Relaxed surfaces of CsPaP2 (R-3m)

Miller indices refer to the conventional cell with roughly a = 4.0 Å, c = 24.8 Å. A slab's termination, or an adsorbate's site, needn't be the most stable one. Unless it was free, the lattice is the bulk crystal's, which may come from another functional.

A (0001) slab (4 Cs, 8 P and 4 Pa atoms), relaxed in r2SCAN+rVV10:
16
Lattice="4.1692 0 0 0 7.2212 0 0 0 32.6276" pbc="T T F"
Cs 0 0.03 8.506
P 0 2.386 10.914
P 2.085 6.037 10.863
Pa 0 4.803 12.217
Pa 2.085 1.209 12.281
P 2.085 3.635 13.601
P 0 7.191 13.625
Cs 0 2.423 16.316
Cs 2.085 6.002 16.312
P 2.085 1.234 19.003
P 0 4.79 19.026
Pa 0 7.216 20.346
Pa 2.085 3.622 20.411
P 2.085 6.039 21.713
P 0 2.388 21.765
Cs 2.085 1.173 24.122

A (0001) slab (2 Cs, 4 P and 2 Pa atoms), relaxed in r2SCAN+rVV10 with the first 3 atoms held:
8
Lattice="4.1692 0 0 -2.0846 3.6106 0 0 0 29.9288" pbc="T T F"
Pa 2.085 1.204 12.252
P 0 0 13.615
Cs 0 2.407 16.314
Cs 0 0 8.358
P 0 2.407 10.818
P 2.085 1.204 18.906
Pa 0 0 20.311
P 0 2.407 21.548

A (10-14) slab (5 Cs, 10 P and 5 Pa atoms), relaxed in r2SCAN+rVV10:
20
Lattice="4.1692 0 0 0 9.4431 0 0 0 29.4857" pbc="T T F"
Cs 2.085 3.811 8.195
P 0 6.872 8.327
Pa 2.085 8.511 8.706
P 0 0.88 8.856
P 2.085 8.72 11.375
Pa 0 1.093 11.613
Cs 0 5.757 11.67
P 2.085 2.861 11.957
P 0 1.109 14.375
Pa 2.085 2.881 14.743
Cs 2.085 7.602 14.743
P 0 4.653 15.111
P 2.085 2.9 17.528
Cs 0 0.005 17.815
Pa 0 4.669 17.873
P 2.085 6.485 18.11
P 0 4.881 20.63
Pa 2.085 6.693 20.78
P 0 8.333 21.159
Cs 2.085 1.951 21.291

A (10-17) slab (12 Cs, 24 P and 12 Pa atoms), relaxed in r2SCAN+rVV10:
48
Lattice="8.3384 0 0 -2.0846 11.7036 0 0 0 31.4175" pbc="T T F"
Cs 6.255 11.215 8.07
P -0.025 8.823 9.342
P 4.195 8.822 9.341
Pa 2.083 7.084 9.638
P 0.019 5.365 9.704
P 4.151 5.382 9.723
Pa 6.256 7.038 9.695
Cs 6.2 2.534 10.548
Cs 2.136 2.543 10.559
P 6.254 11.599 11.729
P 2.085 11.582 11.805
Pa 0.004 9.792 11.921
Pa 4.165 9.791 11.919
P 2.084 7.973 12.161
P 6.255 7.976 12.204
Cs 0.013 5.199 13.262
Cs 4.156 5.209 13.276
P 2.088 2.471 14.315
P 6.25 2.474 14.293
Pa 0 0.674 14.42
Pa 4.169 0.659 14.446
P -0.012 10.56 14.57
P 4.182 10.56 14.567
Cs 2.083 7.792 15.698
Cs 6.256 7.802 15.72
P 0.012 5.034 16.847
P 4.157 5.035 16.85
Pa 2.084 3.217 16.997
Pa 6.254 3.232 16.972
P -0.004 1.42 17.103
P 4.173 1.417 17.125
Cs 4.182 10.386 18.141
Cs -0.013 10.396 18.156
P 2.084 7.619 19.214
P 6.255 7.622 19.256
Pa -0.004 5.803 19.496
Pa 4.174 5.803 19.498
P 6.254 4.013 19.612
P 2.085 3.996 19.688
Cs -0.052 1.348 20.858
Cs 4.223 1.357 20.869
Pa 2.083 8.556 21.722
P -0.019 10.23 21.714
P 4.187 10.213 21.695
Pa 6.255 8.511 21.78
P 0.025 6.771 22.076
P 4.144 6.772 22.077
Cs 2.083 4.38 23.348
